Relaxed structures from a DFT study of AlCl2I adsorbed on Al-terminated θ-CuAl2(001)

They can include metastable forms and reference structures, such as a clean host or a free molecule. Learned potentials proposed many of the starting structures, and made any amorphous part.

A slab (Al65Cl2Cu24I), relaxed in rev-vdW-DF2 with the first 48 atoms held:
92
Lattice="12.0884 0 0 0 12.0884 0 0 0 25" pbc="T T F"
Al 3.979 0.957 6
Al 10.023 0.957 6
Al 0.957 2.065 6
Al 7.001 2.065 6
Al 5.088 3.979 6
Al 11.132 3.979 6
Al 2.065 5.088 6
Al 8.11 5.088 6
Al 3.979 7.001 6
Al 10.023 7.001 6
Al 0.957 8.11 6
Al 7.001 8.11 6
Al 5.088 10.023 6
Al 11.132 10.023 6
Al 2.065 11.132 6
Al 8.11 11.132 6
Cu 0 0 7.218
Cu 6.044 0 7.218
Cu 3.022 3.022 7.218
Cu 9.066 3.022 7.218
Cu 0 6.044 7.218
Cu 6.044 6.044 7.218
Cu 3.022 9.066 7.218
Cu 9.066 9.066 7.218
Al 2.065 0.957 8.435
Al 8.11 0.957 8.435
Al 5.088 2.065 8.435
Al 11.132 2.065 8.435
Al 0.957 3.979 8.435
Al 7.001 3.979 8.435
Al 3.979 5.088 8.435
Al 10.023 5.088 8.435
Al 2.065 7.001 8.435
Al 8.11 7.001 8.435
Al 5.088 8.11 8.435
Al 11.132 8.11 8.435
Al 0.957 10.023 8.435
Al 7.001 10.023 8.435
Al 3.979 11.132 8.435
Al 10.023 11.132 8.435
Cu 0 0 9.653
Cu 6.044 0 9.653
Cu 3.022 3.022 9.653
Cu 9.066 3.022 9.653
Cu 0 6.044 9.653
Cu 6.044 6.044 9.653
Cu 3.022 9.066 9.653
Cu 9.066 9.066 9.653
Al 3.967 0.927 10.792
Al 9.992 0.933 10.778
Al 0.938 2.063 10.828
Al 6.997 2.054 10.844
Al 5.1 3.958 10.796
Al 11.127 3.962 10.823
Al 2.078 5.103 10.816
Al 8.113 5.103 10.816
Al 3.984 7.008 10.837
Al 10.01 6.998 10.822
Al 0.963 8.124 10.816
Al 6.994 8.148 10.784
Al 11.152 10.022 10.819
Al 2.083 11.134 10.789
Al 5.108 10.046 10.852
Al 8.094 11.126 10.855
Cu 2.989 3.008 12.12
Cu 9.025 3.016 12.143
Cu 12.081 6.04 12.131
Cu 6.039 6.062 12.121
Cu 3.078 9.081 12.148
Cu 9.107 9.083 12.107
Cu 0.004 12.08 12.123
Cu 6.054 12.086 12.139
Al 2.186 0.811 13.03
Al 5.279 8.249 13.036
Al 11.087 2.041 13.124
Al 5.061 2.078 13.092
Al 0.863 3.903 13.081
Al 6.908 3.954 13.075
Al 3.948 5.096 13.099
Al 9.942 5.155 13.086
Al 2.103 6.969 13.104
Al 8.105 7.048 13.123
Al 11.214 8.171 13.091
Al 0.999 10.021 13.124
Al 9.936 11.259 13.051
Al 8.033 1.033 13.324
Al 7.219 10.132 13.344
Al 4.088 11.076 13.347
Cl 7.619 1.238 15.686
Al 7.237 11.032 15.728
I 4.525 10.986 16.113
Cl 8.177 10.318 17.499

A slab (Al65Cl2Cu24I), relaxed in rev-vdW-DF2 with the first 48 atoms held:
92
Lattice="12.0884 0 0 0 12.0884 0 0 0 25" pbc="T T F"
Al 3.979 0.957 6
Al 10.023 0.957 6
Al 0.957 2.065 6
Al 7.001 2.065 6
Al 5.088 3.979 6
Al 11.132 3.979 6
Al 2.065 5.088 6
Al 8.11 5.088 6
Al 3.979 7.001 6
Al 10.023 7.001 6
Al 0.957 8.11 6
Al 7.001 8.11 6
Al 5.088 10.023 6
Al 11.132 10.023 6
Al 2.065 11.132 6
Al 8.11 11.132 6
Cu 0 0 7.218
Cu 6.044 0 7.218
Cu 3.022 3.022 7.218
Cu 9.066 3.022 7.218
Cu 0 6.044 7.218
Cu 6.044 6.044 7.218
Cu 3.022 9.066 7.218
Cu 9.066 9.066 7.218
Al 2.065 0.957 8.435
Al 8.11 0.957 8.435
Al 5.088 2.065 8.435
Al 11.132 2.065 8.435
Al 0.957 3.979 8.435
Al 7.001 3.979 8.435
Al 3.979 5.088 8.435
Al 10.023 5.088 8.435
Al 2.065 7.001 8.435
Al 8.11 7.001 8.435
Al 5.088 8.11 8.435
Al 11.132 8.11 8.435
Al 0.957 10.023 8.435
Al 7.001 10.023 8.435
Al 3.979 11.132 8.435
Al 10.023 11.132 8.435
Cu 0 0 9.653
Cu 6.044 0 9.653
Cu 3.022 3.022 9.653
Cu 9.066 3.022 9.653
Cu 0 6.044 9.653
Cu 6.044 6.044 9.653
Cu 3.022 9.066 9.653
Cu 9.066 9.066 9.653
Al 3.967 0.942 10.816
Al 10.02 0.941 10.817
Al 0.944 2.086 10.797
Al 7.006 2.082 10.823
Al 5.106 3.981 10.829
Al 11.136 3.99 10.843
Al 2.077 5.117 10.792
Al 8.141 5.111 10.778
Al 3.961 6.999 10.789
Al 6.98 8.11 10.819
Al 5.081 10.008 10.815
Al 11.139 9.985 10.784
Al 2.06 11.125 10.837
Al 8.123 11.135 10.822
Al 10.038 7.007 10.854
Al 0.936 8.087 10.852
Cu 6.052 0.004 12.13
Cu 3.056 3.036 12.12
Cu 9.107 3.028 12.143
Cu 12.079 6.046 12.139
Cu 6.04 6.053 12.123
Cu 2.966 9.052 12.149
Cu 9.024 9.05 12.107
Cu 0.005 12.07 12.121
Al 3.858 5.234 13.03
Al 0.766 9.884 13.036
Al 2.097 0.948 13.098
Al 8.191 0.889 13.085
Al 5.181 2.141 13.081
Al 11.226 2.091 13.075
Al 0.984 3.967 13.092
Al 7.045 4.003 13.124
Al 8.196 6.874 13.05
Al 5.045 8.111 13.126
Al 6.917 9.962 13.091
Al 10.028 11.085 13.123
Al 3.942 11.163 13.104
Al 10.098 5.013 13.321
Al 1.956 7.057 13.348
Al 10.914 8.003 13.341
Cl 10.517 4.808 15.684
Al 10.895 7.103 15.725
I 1.517 7.144 16.114
Cl 9.952 7.814 17.495

A slab (Al65Cl2Cu24I), relaxed in rev-vdW-DF2 with the first 48 atoms held:
92
Lattice="12.0884 0 0 0 12.0884 0 0 0 25" pbc="T T F"
Al 3.979 0.957 6
Al 10.023 0.957 6
Al 0.957 2.065 6
Al 7.001 2.065 6
Al 5.088 3.979 6
Al 11.132 3.979 6
Al 2.065 5.088 6
Al 8.11 5.088 6
Al 3.979 7.001 6
Al 10.023 7.001 6
Al 0.957 8.11 6
Al 7.001 8.11 6
Al 5.088 10.023 6
Al 11.132 10.023 6
Al 2.065 11.132 6
Al 8.11 11.132 6
Cu 0 0 7.218
Cu 6.044 0 7.218
Cu 3.022 3.022 7.218
Cu 9.066 3.022 7.218
Cu 0 6.044 7.218
Cu 6.044 6.044 7.218
Cu 3.022 9.066 7.218
Cu 9.066 9.066 7.218
Al 2.065 0.957 8.435
Al 8.11 0.957 8.435
Al 5.088 2.065 8.435
Al 11.132 2.065 8.435
Al 0.957 3.979 8.435
Al 7.001 3.979 8.435
Al 3.979 5.088 8.435
Al 10.023 5.088 8.435
Al 2.065 7.001 8.435
Al 8.11 7.001 8.435
Al 5.088 8.11 8.435
Al 11.132 8.11 8.435
Al 0.957 10.023 8.435
Al 7.001 10.023 8.435
Al 3.979 11.132 8.435
Al 10.023 11.132 8.435
Cu 0 0 9.653
Cu 6.044 0 9.653
Cu 3.022 3.022 9.653
Cu 9.066 3.022 9.653
Cu 0 6.044 9.653
Cu 6.044 6.044 9.653
Cu 3.022 9.066 9.653
Cu 9.066 9.066 9.653
Al 3.944 0.964 10.798
Al 10.03 0.966 10.847
Al 6.984 2.071 10.807
Al 11.172 3.937 10.784
Al 5.091 3.964 10.811
Al 2.057 5.079 10.846
Al 8.136 5.085 10.816
Al 3.962 6.987 10.797
Al 10.029 6.976 10.821
Al 0.952 8.127 10.809
Al 6.991 8.123 10.821
Al 5.085 10.027 10.842
Al 11.148 10.021 10.813
Al 2.061 11.165 10.793
Al 8.124 11.15 10.795
Al 0.971 2.055 10.885
Cu 12.069 0.035 12.132
Cu 2.993 3.045 12.13
Cu 9.072 2.993 12.122
Cu 0.031 6.035 12.133
Cu 6.073 6.04 12.123
Cu 9.076 9.041 12.124
Cu 3.029 9.11 12.128
Cu 6 12.085 12.127
Al 3.779 11.332 13.033
Al 8.101 0.899 13.087
Al 5.063 2.085 13.116
Al 6.96 3.913 13.086
Al 10.082 5.023 13.131
Al 3.976 5.138 13.088
Al 8.217 6.896 13.073
Al 2.131 7.007 13.084
Al 5.126 8.138 13.097
Al 11.207 8.162 13.083
Al 6.987 10 13.104
Al 0.947 10.059 13.119
Al 9.972 11.144 13.091
Al 11.117 2.094 13.256
Al 0.947 4.003 13.274
Al 1.877 1.141 13.419
Cl 1.334 4.327 15.647
Al 1.235 2.013 15.761
I 10.66 1.633 16.041
Cl 2.198 1.482 17.586

A slab (Al65Cl2Cu24I), relaxed in rev-vdW-DF2 with the first 48 atoms held:
92
Lattice="12.0884 0 0 0 12.0884 0 0 0 25" pbc="T T F"
Al 3.979 0.957 6
Al 10.023 0.957 6
Al 0.957 2.065 6
Al 7.001 2.065 6
Al 5.088 3.979 6
Al 11.132 3.979 6
Al 2.065 5.088 6
Al 8.11 5.088 6
Al 3.979 7.001 6
Al 10.023 7.001 6
Al 0.957 8.11 6
Al 7.001 8.11 6
Al 5.088 10.023 6
Al 11.132 10.023 6
Al 2.065 11.132 6
Al 8.11 11.132 6
Cu 0 0 7.218
Cu 6.044 0 7.218
Cu 3.022 3.022 7.218
Cu 9.066 3.022 7.218
Cu 0 6.044 7.218
Cu 6.044 6.044 7.218
Cu 3.022 9.066 7.218
Cu 9.066 9.066 7.218
Al 2.065 0.957 8.435
Al 8.11 0.957 8.435
Al 5.088 2.065 8.435
Al 11.132 2.065 8.435
Al 0.957 3.979 8.435
Al 7.001 3.979 8.435
Al 3.979 5.088 8.435
Al 10.023 5.088 8.435
Al 2.065 7.001 8.435
Al 8.11 7.001 8.435
Al 5.088 8.11 8.435
Al 11.132 8.11 8.435
Al 0.957 10.023 8.435
Al 7.001 10.023 8.435
Al 3.979 11.132 8.435
Al 10.023 11.132 8.435
Cu 0 0 9.653
Cu 6.044 0 9.653
Cu 3.022 3.022 9.653
Cu 9.066 3.022 9.653
Cu 0 6.044 9.653
Cu 6.044 6.044 9.653
Cu 3.022 9.066 9.653
Cu 9.066 9.066 9.653
Al 3.979 0.936 10.821
Al 10.007 0.959 10.821
Al 0.953 2.076 10.823
Al 6.978 2.098 10.783
Al 5.085 3.992 10.841
Al 11.146 3.973 10.815
Al 2.104 5.094 10.788
Al 8.098 5.092 10.846
Al 10.001 6.987 10.792
Al 0.963 8.103 10.833
Al 6.974 8.12 10.791
Al 5.09 10.005 10.79
Al 11.146 10.008 10.815
Al 2.082 11.124 10.817
Al 8.107 11.149 10.831
Al 4.003 6.978 10.864
Cu 12.087 0.003 12.13
Cu 3.034 2.979 12.11
Cu 9.061 3.061 12.139
Cu 0.011 6.045 12.115
Cu 6.044 6.038 12.138
Cu 9.05 9.098 12.118
Cu 6.04 12.085 12.126
Cu 3.038 9.008 12.153
Al 5.215 2.154 13.049
Al 2.183 6.815 13.03
Al 6.855 9.9 13.036
Al 2.128 0.866 13.09
Al 8.099 0.994 13.121
Al 11.19 2.136 13.09
Al 0.989 3.976 13.118
Al 9.997 5.178 13.075
Al 8.122 7.027 13.098
Al 11.129 8.128 13.102
Al 0.916 9.973 13.098
Al 3.982 11.087 13.126
Al 9.956 11.216 13.082
Al 7.074 4.054 13.322
Al 4.091 4.86 13.316
Al 5.038 8.002 13.353
Al 4.742 5.261 15.74
Cl 4.864 7.59 15.711
I 7.37 4.618 16.064
Cl 3.72 4.764 17.54

A slab (Al65Cl2Cu24I), relaxed in rev-vdW-DF2 with the first 48 atoms held:
92
Lattice="12.0884 0 0 0 12.0884 0 0 0 25" pbc="T T F"
Al 3.979 0.957 6
Al 10.023 0.957 6
Al 0.957 2.065 6
Al 7.001 2.065 6
Al 5.088 3.979 6
Al 11.132 3.979 6
Al 2.065 5.088 6
Al 8.11 5.088 6
Al 3.979 7.001 6
Al 10.023 7.001 6
Al 0.957 8.11 6
Al 7.001 8.11 6
Al 5.088 10.023 6
Al 11.132 10.023 6
Al 2.065 11.132 6
Al 8.11 11.132 6
Cu 0 0 7.218
Cu 6.044 0 7.218
Cu 3.022 3.022 7.218
Cu 9.066 3.022 7.218
Cu 0 6.044 7.218
Cu 6.044 6.044 7.218
Cu 3.022 9.066 7.218
Cu 9.066 9.066 7.218
Al 2.065 0.957 8.435
Al 8.11 0.957 8.435
Al 5.088 2.065 8.435
Al 11.132 2.065 8.435
Al 0.957 3.979 8.435
Al 7.001 3.979 8.435
Al 3.979 5.088 8.435
Al 10.023 5.088 8.435
Al 2.065 7.001 8.435
Al 8.11 7.001 8.435
Al 5.088 8.11 8.435
Al 11.132 8.11 8.435
Al 0.957 10.023 8.435
Al 7.001 10.023 8.435
Al 3.979 11.132 8.435
Al 10.023 11.132 8.435
Cu 0 0 9.653
Cu 6.044 0 9.653
Cu 3.022 3.022 9.653
Cu 9.066 3.022 9.653
Cu 0 6.044 9.653
Cu 6.044 6.044 9.653
Cu 3.022 9.066 9.653
Cu 9.066 9.066 9.653
Al 3.949 0.939 10.805
Al 10.003 0.94 10.787
Al 6.968 2.083 10.803
Al 5.078 3.968 10.82
Al 11.145 3.95 10.827
Al 2.067 5.092 10.814
Al 8.11 5.098 10.82
Al 3.957 6.984 10.814
Al 10.006 6.991 10.82
Al 0.943 8.127 10.812
Al 6.984 8.126 10.811
Al 5.086 10.019 10.827
Al 11.148 10.022 10.824
Al 2.065 11.142 10.812
Al 8.113 11.139 10.809
Al 0.954 2.06 10.87
Cu 2.994 2.995 12.122
Cu 9.044 3.027 12.118
Cu 6.021 6.039 12.122
Cu 12.062 6.059 12.107
Cu 3.02 9.051 12.12
Cu 9.071 9.064 12.125
Cu 6.021 12.081 12.118
Cu 0.004 0.036 12.167
Al 0.851 3.942 13.018
Al 8.092 0.921 13.073
Al 5.088 2.083 13.105
Al 6.939 3.942 13.103
Al 3.921 5.098 13.11
Al 9.955 5.147 13.091
Al 2.068 6.96 13.111
Al 8.1 6.989 13.113
Al 5.122 8.142 13.097
Al 11.194 8.176 13.098
Al 0.967 10.033 13.134
Al 6.976 9.996 13.105
Al 3.886 11.187 13.069
Al 9.97 11.155 13.086
Al 2.069 0.969 13.288
Al 10.907 1.922 13.252
Al 0.475 3.181 15.45
Cl 1.928 1.462 15.703
Cl 10.631 1.997 15.677
I 0.664 4.909 17.265
